Relaxed crystal structures

Li(O2)4 (R-3m), relaxed in r2SCAN:
{"group": "R-3m", "cell": {"a": 5.764, "c": 11.387}, "sites": [["Li", "3a", 0, 0, 0], ["O", "6c", 0, 0, 0.4472], ["O", "18h", 0.1661, 0.8339, 0.7789]]}

Mn4Al11 (P-1), relaxed in PBEsol:
{"group": "P-1", "cell": {"a": 4.986, "b": 5.002, "c": 8.694, "alpha": 74.74, "beta": 90.14, "gamma": 79.61}, "sites": [["Mn", "2i", 0.2852, 0.8498, 0.5986], ["Mn", "2i", 0.3358, 0.6106, 0.1331], ["Al", "1a", 0, 0, 0], ["Al", "2i", 0.051, 0.8185, 0.3253], ["Al", "2i", 0.1551, 0.5313, 0.8729], ["Al", "2i", 0.2006, 0.2683, 0.3678], ["Al", "2i", 0.4334, 0.3284, 0.6262], ["Al", "2i", 0.4939, 0.108, 0.1252]]}
